Relaxed structures from a DFT study of these cases:
- bis(ethylcyclopentadienyl)ruthenium adsorbed on a full inhibitor layer of butanethiol (bound by BuSH → C4H9S* + ½ H2; 5.7 per nm²) on bare Ru(0001)
- the reaction Ru(EtCp)2 → C14H17Ru* + H* (by C-H scission; Ru(EtCp)2 = bis(ethylcyclopentadienyl)ruthenium) at a full inhibitor layer of butanethiol (bound by BuSH → C4H9S* + ½ H2; 5.7 per nm²) on bare Ru(0001)
- the reaction [C4H9S]* + Ru(EtCp)2 → EtCp* + [C4H9S]Ru(EtCp) (Ru(EtCp)2 = bis(ethylcyclopentadienyl)ruthenium) at a full inhibitor layer of butanethiol (bound by BuSH → C4H9S* + ½ H2; 5.7 per nm²) on bare Ru(0001)
- bis(ethylcyclopentadienyl)ruthenium adsorbed on a full inhibitor layer of butanethiol (bound by BuSH → C4H9S* + ½ H2; 5.7 per nm²), less one molecule per cell, on bare Ru(0001)
- the reaction Ru(EtCp)2 → C14H17Ru* + H* (by C-H scission; Ru(EtCp)2 = bis(ethylcyclopentadienyl)ruthenium) at a full inhibitor layer of butanethiol (bound by BuSH → C4H9S* + ½ H2; 5.7 per nm²), less one molecule per cell, on bare Ru(0001)
- the reaction [C4H9S]* + Ru(EtCp)2 → EtCp* + [C4H9S]Ru(EtCp) (Ru(EtCp)2 = bis(ethylcyclopentadienyl)ruthenium) at a full inhibitor layer of butanethiol (bound by BuSH → C4H9S* + ½ H2; 5.7 per nm²), less one molecule per cell, on bare Ru(0001)

They can include metastable forms and reference structures, such as a clean host or a free molecule. Learned potentials proposed many of the starting structures, and made any amorphous part.

A slab (C50H99Ru101S9), relaxed in r2SCAN+rVV10 with the first 50 atoms held:
259
Lattice="13.485 0 0 -6.7425 11.6784 0 0 0 32.5" pbc="T T F"
Ru 0 1.557 6
Ru 2.697 1.557 6
Ru 5.394 1.557 6
Ru 8.091 1.557 6
Ru 10.788 1.557 6
Ru -1.349 3.893 6
Ru 1.348 3.893 6
Ru 4.045 3.893 6
Ru 6.742 3.893 6
Ru 9.439 3.893 6
Ru -2.697 6.229 6
Ru 0 6.229 6
Ru 2.697 6.229 6
Ru 5.394 6.229 6
Ru 8.091 6.229 6
Ru -4.046 8.564 6
Ru -1.349 8.564 6
Ru 1.348 8.564 6
Ru 4.045 8.564 6
Ru 6.742 8.564 6
Ru -5.394 10.9 6
Ru -2.697 10.9 6
Ru 0 10.9 6
Ru 2.697 10.9 6
Ru 5.394 10.9 6
Ru 1.348 0.779 8.126
Ru 4.045 0.779 8.126
Ru 6.742 0.779 8.126
Ru 9.439 0.779 8.126
Ru 12.136 0.779 8.126
Ru 0 3.114 8.126
Ru 2.697 3.114 8.126
Ru 5.394 3.114 8.126
Ru 8.091 3.114 8.126
Ru 10.788 3.114 8.126
Ru -1.349 5.45 8.126
Ru 1.348 5.45 8.126
Ru 4.045 5.45 8.126
Ru 6.742 5.45 8.126
Ru 9.439 5.45 8.126
Ru -2.697 7.786 8.126
Ru 0 7.786 8.126
Ru 2.697 7.786 8.126
Ru 5.394 7.786 8.126
Ru 8.091 7.786 8.126
Ru -4.046 10.121 8.126
Ru -1.349 10.121 8.126
Ru 1.348 10.121 8.126
Ru 4.045 10.121 8.126
Ru 6.742 10.121 8.126
Ru 5.388 1.556 10.237
Ru 8.088 1.551 10.239
Ru 10.783 1.559 10.24
Ru -1.358 3.894 10.248
Ru 1.357 3.883 10.25
Ru 6.735 3.9 10.245
Ru -2.701 6.234 10.232
Ru -0.009 6.223 10.231
Ru 8.089 6.23 10.242
Ru -4.051 8.569 10.239
Ru -1.347 8.557 10.242
Ru 1.354 8.554 10.248
Ru 4.052 8.565 10.236
Ru -2.708 10.903 10.237
Ru 0.004 10.905 10.243
Ru 2.703 10.9 10.232
Ru 0.009 1.554 10.259
Ru 2.69 1.569 10.251
Ru 4.041 3.893 10.255
Ru 9.446 3.895 10.252
Ru 2.698 6.231 10.258
Ru 5.4 6.241 10.254
Ru 6.736 8.571 10.27
Ru -5.392 10.903 10.266
Ru 5.398 10.9 10.259
Ru 1.352 0.784 12.344
Ru 4.056 0.775 12.292
Ru 6.77 0.773 12.314
Ru 9.432 0.769 12.293
Ru 12.126 0.782 12.316
Ru -0.006 3.137 12.317
Ru 5.397 3.095 12.312
Ru 10.775 3.112 12.321
Ru 8.071 3.15 12.294
Ru -1.337 5.439 12.303
Ru 4.047 5.423 12.315
Ru 9.411 5.437 12.323
Ru 1.333 5.48 12.295
Ru 6.756 5.464 12.283
Ru -2.679 7.747 12.309
Ru 0.004 7.797 12.317
Ru 2.704 7.771 12.324
Ru 8.089 7.777 12.318
Ru -4.019 10.121 12.326
Ru -1.341 10.118 12.296
Ru 1.344 10.131 12.31
Ru 4.044 10.114 12.316
Ru 2.687 3.146 12.353
Ru 5.427 7.771 12.352
Ru 6.748 10.175 12.351
S -4.027 8.492 14.025
S 4.022 8.57 14.031
S 0.012 9.329 14.034
S 5.37 1.498 14.053
S 10.642 1.564 14.073
S -0.154 4.615 14.115
S 3.596 4.29 14.295
S 8.486 4.408 14.253
S -5.872 11.324 14.323
H 6.197 4.622 15.082
H 7.039 6.182 15.121
H 2.07 5.986 15.217
H -0.06 1.651 15.303
H -2.195 4.251 15.293
C 7.141 5.114 15.335
H 8.649 1.398 15.39
H 3.49 1.68 15.475
H 12.405 0.247 15.646
C -0.049 0.606 15.62
C 4.476 1.24 15.648
C -1.189 4.497 15.634
C 2.848 5.334 15.621
H 4.353 0.156 15.734
C 9.701 1.27 15.657
C -4.56 8.206 15.766
H 7.854 8.421 15.754
C 3.804 8.856 15.846
C 0.134 9.089 15.844
H 9.884 0.213 15.874
H 3.697 5.952 15.933
H -1.606 6.579 15.857
H 9.074 7.134 15.927
H 3.149 9.729 15.907
H 0.982 8.418 15.994
H 5.693 9.838 15.966
H -0.778 8.56 16.127
H -0.788 3.656 16.207
H 3.272 7.988 16.24
H -0.477 11.101 16.171
C -1.149 5.774 16.444
H 1.24 10.854 16.367
H 1.395 4.035 16.526
H 5.72 8.17 16.494
C 5.132 9.093 16.537
H 9.863 3.197 16.561
H -0.106 6.064 16.618
H -3.971 10.105 16.563
C 0.263 10.409 16.578
H 5.198 2.946 16.713
C 5.171 1.858 16.841
C 10.128 2.164 16.798
C 2.359 4.487 16.783
C 7.537 4.855 16.78
H -2.773 8.836 16.79
C -3.849 9.044 16.806
H 1.673 0.783 16.894
H 6.215 1.525 16.892
H 11.215 2.135 16.902
H 3.053 3.654 16.941
H 8.562 5.208 16.945
C 0.642 0.415 16.961
H 7.556 3.774 16.962
H -6.026 11.022 17.181
H 5.59 5.173 17.649
H -2.944 5.57 17.615
H 6.594 6.606 17.571
C 6.618 5.533 17.786
C -1.862 5.603 17.785
H -0.111 2.195 17.907
H 1.671 6.201 17.899
H 3.383 1.732 18.027
H 8.397 1.812 18.036
C 4.962 9.545 17.99
H 4.254 10.384 18.017
H 12.359 0.783 18.126
C -0.083 1.117 18.106
C 4.448 1.493 18.134
C 9.49 1.766 18.127
C 2.253 5.289 18.077
C 0.064 10.256 18.085
H -1.6 4.627 18.209
C -4.422 8.748 18.192
H 7.976 8.898 18.16
H 4.501 0.409 18.279
H 9.728 0.718 18.35
H 1.091 8.355 18.273
H -0.946 9.874 18.269
H 3.256 5.626 18.364
H -4.273 7.687 18.423
H -1.7 7.685 18.368
H 5.913 9.948 18.353
H 3.588 7.959 18.575
H 2.097 9.764 18.616
H 0.104 11.247 18.552
C 1.095 9.346 18.731
C -1.52 6.694 18.788
C 4.499 8.441 18.932
H 0.607 4.203 18.979
H 5.266 7.669 19.026
H 9.706 3.708 19.06
H -0.465 6.645 19.069
H -3.954 10.67 19.076
H 4.914 3.296 19.242
C 1.632 4.497 19.219
C 7.073 5.309 19.222
C 5.008 2.212 19.35
C 9.961 2.666 19.265
C -3.824 9.608 19.296
H 11.048 2.608 19.374
H 2.199 3.582 19.412
H 7.154 4.244 19.448
H 8.058 5.755 19.389
H -2.754 9.421 19.408
C 0.547 0.864 19.468
H 1.598 1.165 19.483
H 6.071 1.988 19.481
H -2.113 6.606 19.701
H -6.235 11.48 19.725
H 0.918 9.217 19.8
H 6.381 5.749 19.945
H 4.287 8.833 19.929
H 1.606 5.076 20.145
H 9.518 2.393 20.225
H 8.084 0.785 20.295
H 0.032 1.418 20.256
H 4.491 1.921 20.267
H -4.296 9.406 20.261
H 3.89 11.636 20.667
C 8.412 0.021 20.983
H -1.088 10.472 21.017
C 3.014 11.255 21.171
H 6.975 2.651 21.612
H 5.778 0.411 21.668
C 0.807 10.946 21.839
C -0.685 11.05 21.862
H 5.732 3.779 22.176
C 2.991 10.22 22.156
H 7.434 4.219 22.274
C 6.731 3.39 22.379
H 3.848 9.682 22.532
C 1.635 10.031 22.567
H 9.573 3.233 22.746
Ru 8.994 0.391 23.043
H -2.411 10.714 23.126
C -1.33 10.567 23.153
H 1.296 9.322 23.307
H -1.147 9.503 23.316
C 9.403 2.482 23.502
C 6.811 2.763 23.764
H 11.465 1.693 23.881
H 6.025 2.01 23.879
H -0.928 11.11 24.01
C 10.409 1.666 24.104
C 8.132 2.126 24.06
H 6.609 3.53 24.522
C 9.77 0.799 25.04
C 8.37 1.083 25.012
H 7.613 0.594 25.607
H 10.256 0.055 25.652

A slab (C50H99Ru101S9), relaxed in r2SCAN+rVV10 with the first 50 atoms held:
259
Lattice="13.485 0 0 -6.7425 11.6784 0 0 0 32.5" pbc="T T F"
Ru 0 1.557 6
Ru 2.697 1.557 6
Ru 5.394 1.557 6
Ru 8.091 1.557 6
Ru 10.788 1.557 6
Ru -1.349 3.893 6
Ru 1.348 3.893 6
Ru 4.045 3.893 6
Ru 6.742 3.893 6
Ru 9.439 3.893 6
Ru -2.697 6.229 6
Ru 0 6.229 6
Ru 2.697 6.229 6
Ru 5.394 6.229 6
Ru 8.091 6.229 6
Ru -4.046 8.564 6
Ru -1.349 8.564 6
Ru 1.348 8.564 6
Ru 4.045 8.564 6
Ru 6.742 8.564 6
Ru -5.394 10.9 6
Ru -2.697 10.9 6
Ru 0 10.9 6
Ru 2.697 10.9 6
Ru 5.394 10.9 6
Ru 1.348 0.779 8.126
Ru 4.045 0.779 8.126
Ru 6.742 0.779 8.126
Ru 9.439 0.779 8.126
Ru 12.136 0.779 8.126
Ru 0 3.114 8.126
Ru 2.697 3.114 8.126
Ru 5.394 3.114 8.126
Ru 8.091 3.114 8.126
Ru 10.788 3.114 8.126
Ru -1.349 5.45 8.126
Ru 1.348 5.45 8.126
Ru 4.045 5.45 8.126
Ru 6.742 5.45 8.126
Ru 9.439 5.45 8.126
Ru -2.697 7.786 8.126
Ru 0 7.786 8.126
Ru 2.697 7.786 8.126
Ru 5.394 7.786 8.126
Ru 8.091 7.786 8.126
Ru -4.046 10.121 8.126
Ru -1.349 10.121 8.126
Ru 1.348 10.121 8.126
Ru 4.045 10.121 8.126
Ru 6.742 10.121 8.126
Ru 2.69 1.57 10.25
Ru 5.389 1.553 10.237
Ru 8.091 1.55 10.24
Ru 10.783 1.559 10.24
Ru -1.359 3.894 10.245
Ru 6.734 3.899 10.246
Ru -2.703 6.235 10.231
Ru -0.007 6.225 10.241
Ru 5.402 6.234 10.245
Ru 8.089 6.227 10.242
Ru -4.05 8.57 10.237
Ru -1.349 8.555 10.243
Ru 4.055 8.565 10.242
Ru -2.712 10.906 10.229
Ru 0.005 10.9 10.239
Ru 2.699 10.901 10.224
Ru 0.009 1.553 10.261
Ru 1.36 3.887 10.252
Ru 4.04 3.894 10.258
Ru 9.446 3.893 10.252
Ru 2.703 6.235 10.269
Ru 1.361 8.556 10.26
Ru 6.735 8.568 10.264
Ru -5.392 10.904 10.26
Ru 5.392 10.899 10.259
Ru 1.354 0.782 12.338
Ru 4.048 0.768 12.295
Ru 6.776 0.766 12.312
Ru 9.434 0.761 12.298
Ru 12.13 0.777 12.315
Ru 0.001 3.123 12.315
Ru 5.401 3.091 12.314
Ru 10.778 3.111 12.321
Ru 8.07 3.151 12.297
Ru -1.348 5.435 12.303
Ru 4.048 5.425 12.319
Ru 9.414 5.436 12.321
Ru 1.324 5.472 12.31
Ru 6.754 5.465 12.285
Ru -2.688 7.75 12.309
Ru 0.003 7.785 12.323
Ru 2.706 7.77 12.336
Ru 5.422 7.775 12.344
Ru 8.078 7.773 12.313
Ru -4.021 10.117 12.323
Ru -1.34 10.116 12.283
Ru 1.332 10.133 12.312
Ru 4.042 10.1 12.312
Ru 6.742 10.172 12.343
Ru 2.697 3.142 12.359
S 5.384 1.461 14.03
S -4.059 8.499 14.014
S -0.033 9.375 14.031
S 10.654 1.573 14.06
S -0.093 4.661 14.068
S 4.167 8.616 14.087
S 3.664 4.257 14.291
S 8.503 4.422 14.251
S -5.872 11.336 14.315
H 7.152 6.262 15.123
H 6.279 4.723 15.23
H -0.014 1.679 15.318
H 1.924 5.637 15.315
H 8.716 1.609 15.447
C 7.249 5.206 15.39
H -1.484 6.78 15.416
H 5.821 9.57 15.486
C -0.018 0.631 15.625
C 2.884 5.233 15.642
H 12.433 0.286 15.662
C 4.735 1.261 15.742
C 9.763 1.397 15.677
H 3.754 1.743 15.713
H -1.776 4.291 15.676
C 4.78 9.311 15.696
H 2.054 10.274 15.742
C -0.81 4.79 15.763
H 3.566 6.073 15.798
C -4.518 8.367 15.792
H 7.899 8.602 15.826
C 0.019 9.724 15.829
H 4.222 10.238 15.844
H 4.586 0.186 15.876
H 9.855 0.337 15.928
H -0.37 10.739 15.945
H 9.111 7.313 16.044
C -0.973 6.229 16.215
H 1.797 8.592 16.152
H 0.012 6.696 16.337
H -0.665 9.016 16.3
C 1.432 9.607 16.346
H -0.158 4.208 16.421
H -3.879 10.318 16.386
H -2.646 9.08 16.542
H 5.684 2.957 16.617
H 10.039 3.314 16.576
H 6.657 1.498 16.689
H 2.038 3.578 16.729
H 5.149 7.446 16.689
C -3.712 9.28 16.688
C 5.633 1.877 16.794
H 11.397 2.222 16.8
C 10.305 2.274 16.781
C 7.77 5.018 16.808
H 8.83 5.297 16.832
H 1.723 0.762 16.885
C 2.771 4.381 16.893
C 4.639 8.393 16.889
C 0.687 0.406 16.952
H 3.729 3.882 17.08
H 7.738 3.955 17.074
H 3.586 8.149 17.054
H -5.998 11.008 17.147
H -2.774 5.899 17.326
C -1.786 6.338 17.507
H 7.059 6.894 17.564
H -1.96 7.397 17.716
C 1.543 9.945 17.831
H 5.973 5.553 17.874
H 1.476 5.766 17.886
C 7.032 5.839 17.857
H -0.047 2.164 17.96
H 1.046 10.904 18.023
C -0.011 1.08 18.129
H 8.655 1.879 18.096
C 9.751 1.851 18.136
C 2.389 5.208 18.113
H 6.303 9.089 18.06
H 2.595 10.101 18.089
H 12.432 0.744 18.167
C 5.116 1.598 18.205
H 4.027 1.734 18.221
C 5.213 9.039 18.15
C -4.075 9.085 18.158
H 4.872 10.081 18.211
H 10.013 0.802 18.319
H 3.168 5.958 18.289
H -5.136 9.317 18.304
H -3.961 8.029 18.423
H 5.294 0.546 18.452
H 1.461 7.908 18.544
H -0.931 4.64 18.576
H -0.103 8.717 18.558
C -1.168 5.693 18.741
C 0.965 8.864 18.734
H -2.168 9.738 18.948
H -3.386 11.008 18.868
H -0.249 6.201 19.036
H 5.522 3.548 19.054
H 9.975 3.766 19.122
C -3.233 9.949 19.082
H 1.375 3.648 19.225
C 7.646 5.685 19.242
H 8.7 5.978 19.231
H 6.837 2.397 19.269
C 5.748 2.498 19.257
C 10.253 2.721 19.279
H 11.343 2.679 19.349
C 2.181 4.372 19.367
H 5.09 7.247 19.367
C 4.824 8.305 19.426
C 0.666 0.784 19.46
H 1.704 1.128 19.46
H 3.086 3.812 19.619
H 7.598 4.649 19.582
H -1.856 5.741 19.589
H 3.747 8.369 19.601
H -6.067 11.387 19.659
H 1.102 9.109 19.789
H 7.137 6.307 19.981
H 8.104 0.668 20.1
H -3.478 9.78 20.134
H 9.846 2.397 20.24
H 1.922 4.993 20.227
H 0.155 1.275 20.292
H 5.383 2.266 20.26
H 5.324 8.729 20.3
H 10.698 0.02 20.543
C 1.728 11.642 20.832
H -0.938 10.178 20.98
C 3.097 11.294 21.06
H 5.798 0.192 21.423
H 8.637 3.757 21.496
C -0.591 10.886 21.743
C 0.905 10.891 21.734
H 7.039 3.314 22.065
C 3.13 10.326 22.111
C 8.028 3.645 22.396
H 7.471 5.747 22.45
H 4.016 9.872 22.529
C 1.783 10.077 22.524
Ru 9.003 0.494 22.862
H 10.825 2.77 22.858
H -2.298 10.579 23.041
C 7.914 4.996 23.106
C -1.21 10.517 23.085
C 8.632 2.603 23.28
H 1.482 9.402 23.311
C 10.03 2.322 23.437
H 8.898 5.352 23.417
H -0.95 9.497 23.375
H -0.854 11.188 23.869
H 7.293 4.914 24
C 7.93 1.794 24.233
H 6.858 1.781 24.368
C 10.186 1.348 24.472
H 11.119 0.923 24.811
C 8.884 1.019 24.965
H 8.661 0.304 25.743

A slab (C46H90Ru101S8), relaxed in r2SCAN+rVV10 with the first 50 atoms held:
245
Lattice="13.485 0 0 -6.7425 11.6784 0 0 0 32.5" pbc="T T F"
Ru 0 1.557 6
Ru 2.697 1.557 6
Ru 5.394 1.557 6
Ru 8.091 1.557 6
Ru 10.788 1.557 6
Ru -1.349 3.893 6
Ru 1.348 3.893 6
Ru 4.045 3.893 6
Ru 6.742 3.893 6
Ru 9.439 3.893 6
Ru -2.697 6.229 6
Ru 0 6.229 6
Ru 2.697 6.229 6
Ru 5.394 6.229 6
Ru 8.091 6.229 6
Ru -4.046 8.564 6
Ru -1.349 8.564 6
Ru 1.348 8.564 6
Ru 4.045 8.564 6
Ru 6.742 8.564 6
Ru -5.394 10.9 6
Ru -2.697 10.9 6
Ru 0 10.9 6
Ru 2.697 10.9 6
Ru 5.394 10.9 6
Ru 1.348 0.779 8.126
Ru 4.045 0.779 8.126
Ru 6.742 0.779 8.126
Ru 9.439 0.779 8.126
Ru 12.136 0.779 8.126
Ru 0 3.114 8.126
Ru 2.697 3.114 8.126
Ru 5.394 3.114 8.126
Ru 8.091 3.114 8.126
Ru 10.788 3.114 8.126
Ru -1.349 5.45 8.126
Ru 1.348 5.45 8.126
Ru 4.045 5.45 8.126
Ru 6.742 5.45 8.126
Ru 9.439 5.45 8.126
Ru -2.697 7.786 8.126
Ru 0 7.786 8.126
Ru 2.697 7.786 8.126
Ru 5.394 7.786 8.126
Ru 8.091 7.786 8.126
Ru -4.046 10.121 8.126
Ru -1.349 10.121 8.126
Ru 1.348 10.121 8.126
Ru 4.045 10.121 8.126
Ru 6.742 10.121 8.126
Ru 5.389 1.556 10.236
Ru 8.098 1.551 10.247
Ru 10.794 1.558 10.235
Ru -1.353 3.889 10.249
Ru 6.732 3.903 10.246
Ru -2.7 6.238 10.238
Ru -0.004 6.222 10.235
Ru 5.394 6.238 10.239
Ru 8.086 6.231 10.249
Ru -4.046 8.568 10.238
Ru 1.355 8.555 10.249
Ru 4.052 8.565 10.235
Ru -5.389 10.908 10.249
Ru -2.7 10.905 10.235
Ru 0.005 10.903 10.245
Ru 2.707 10.903 10.242
Ru 0.006 1.549 10.263
Ru 2.683 1.559 10.256
Ru 1.358 3.883 10.257
Ru 4.044 3.891 10.255
Ru 9.458 3.892 10.254
Ru 2.693 6.227 10.262
Ru -1.353 8.556 10.254
Ru 6.744 8.562 10.259
Ru 5.398 10.903 10.263
Ru 1.351 0.778 12.303
Ru 4.028 0.763 12.314
Ru 6.788 0.764 12.307
Ru 9.453 0.767 12.303
Ru 0.013 3.132 12.329
Ru 5.402 3.088 12.313
Ru 8.081 3.121 12.293
Ru 10.794 3.103 12.331
Ru -1.354 5.447 12.303
Ru 4.047 5.426 12.321
Ru 6.78 5.444 12.31
Ru 9.436 5.445 12.311
Ru 1.34 5.471 12.309
Ru -2.691 7.768 12.326
Ru 0.006 7.808 12.316
Ru 2.701 7.767 12.325
Ru 5.429 7.765 12.335
Ru 8.072 7.802 12.335
Ru -4.04 10.133 12.306
Ru -1.345 10.108 12.303
Ru 1.352 10.125 12.315
Ru 4.055 10.117 12.32
Ru 6.765 10.161 12.287
Ru 12.182 0.748 12.358
Ru 2.7 3.134 12.362
S 5.401 1.47 14.015
S 4.048 8.554 14.009
S 10.727 1.531 14.072
S -0.187 4.643 14.098
S 8.121 4.713 14.098
S -4.085 8.627 14.071
S 0.004 9.324 14.058
S 3.621 4.25 14.294
H -4.354 11.382 14.852
H -5.919 10.657 15.079
H -2.026 3.969 15.445
H 2.326 5.994 15.428
H 9.38 0.219 15.547
H 7.422 6.51 15.49
H 9 1.949 15.643
C -4.947 10.797 15.57
C 9.813 1.216 15.665
C -1.003 4.252 15.704
C 2.649 4.984 15.692
C 7.47 5.432 15.669
C -4.285 9.449 15.74
C 4.828 1.344 15.755
H 1.605 1.858 15.824
H 3.915 1.946 15.778
H 1.76 4.359 15.799
H 6.448 5.049 15.76
C 3.937 8.727 15.836
C 0.019 8.826 15.831
H 4.552 0.295 15.886
H 0.024 1.119 15.947
H 0.889 8.173 15.939
H 5.448 10.234 15.903
H -0.884 8.228 15.968
H 3.079 9.385 16.011
H -0.476 3.372 16.077
H -3.27 9.528 16.146
H 3.706 7.73 16.219
H 6.041 8.61 16.218
H -1.65 6.175 16.404
H -4.865 8.763 16.364
C 5.213 9.299 16.425
C 0.961 1.273 16.491
H 0.938 10.633 16.538
H -0.812 10.663 16.504
H 6.068 2.867 16.615
H 6.774 1.257 16.675
C -0.948 5.388 16.705
H 9.343 5.479 16.716
H 0.051 5.839 16.704
C 0.045 10.032 16.75
C 5.834 1.809 16.787
C -5.137 11.616 16.839
H 11.445 0.561 16.901
C 10.669 1.333 16.908
H 11.191 2.293 16.916
H 8.437 3.987 16.933
C 8.332 5.077 16.863
H 4.303 5.662 16.909
H 3.98 3.947 17.013
C 3.491 4.926 16.959
H 2.575 0.098 17.327
H 0.745 1.87 17.382
H -5.749 11.07 17.566
C 5.096 9.549 17.929
H -2.285 4.48 18.135
C -1.269 4.891 18.113
H 7.636 6.706 18.074
H 1.459 8.065 18.148
H 4.305 10.285 18.108
H 9.28 0.269 18.174
C 9.834 1.217 18.18
C 5.273 1.617 18.195
H 9.075 2.007 18.176
H 1.848 4.405 18.239
C 2.669 5.134 18.227
C 7.734 5.618 18.158
H 2.194 6.12 18.199
C 0.003 9.67 18.234
H 5.028 0.558 18.335
H 4.32 2.152 18.273
H -0.599 4.055 18.349
H 6.713 5.231 18.265
H 6.026 10.004 18.285
H -0.87 9.036 18.432
H 5.558 7.52 18.523
H 3.834 7.87 18.5
H -3.864 8.115 18.585
H 2.135 9.625 18.604
C 4.812 8.29 18.735
C 1.265 8.975 18.719
H -0.145 10.587 18.814
H -1.819 6.797 19.015
H 2.194 1.642 19.136
H -2.66 10.468 19.106
H 6.5 3.123 19.152
C -1.119 5.972 19.173
H -0.109 6.39 19.157
H 7.133 1.483 19.302
C 6.217 2.078 19.295
H 9.545 5.727 19.346
C -4.231 8.881 19.253
C 10.678 1.322 19.444
C 8.557 5.266 19.391
H 11.435 0.533 19.476
H 11.202 2.281 19.48
H 8.697 4.184 19.472
C 3.497 4.995 19.498
H 4.328 5.703 19.507
C -3.594 10.13 19.53
H 3.919 3.99 19.58
H 4.832 8.492 19.809
H 1.196 8.693 19.773
H 7.343 8.012 20.037
C 8.048 8.828 20.017
H 0.765 1.403 20.139
C 1.836 1.621 20.167
H -1.298 5.577 20.175
H 10.067 1.239 20.346
H 5.757 1.99 20.282
H 8.078 5.614 20.309
H 2.895 5.176 20.392
C -4.397 10.858 20.465
H 1.971 2.616 20.594
C -5.539 10.044 20.759
C 2.585 0.563 20.98
H 3.658 0.777 20.966
H -1.088 11.014 20.993
H -0.985 8.028 21.425
Ru -3.739 8.986 21.374
H 7.146 10.309 21.436
H -2.944 6.202 21.718
H 0.257 10.094 21.666
C -0.475 10.874 21.886
H 2.27 0.614 22.027
H 6.817 0.119 22.077
C -1.854 8.132 22.057
C -2.891 7.16 22.211
C -2.172 9.269 22.872
C -3.857 7.686 23.12
C -1.347 10.5 23.078
H -2.016 11.33 23.323
H 8.721 7.194 23.439
C -3.415 8.982 23.525
H -0.71 10.353 23.96
H -3.928 9.645 24.206
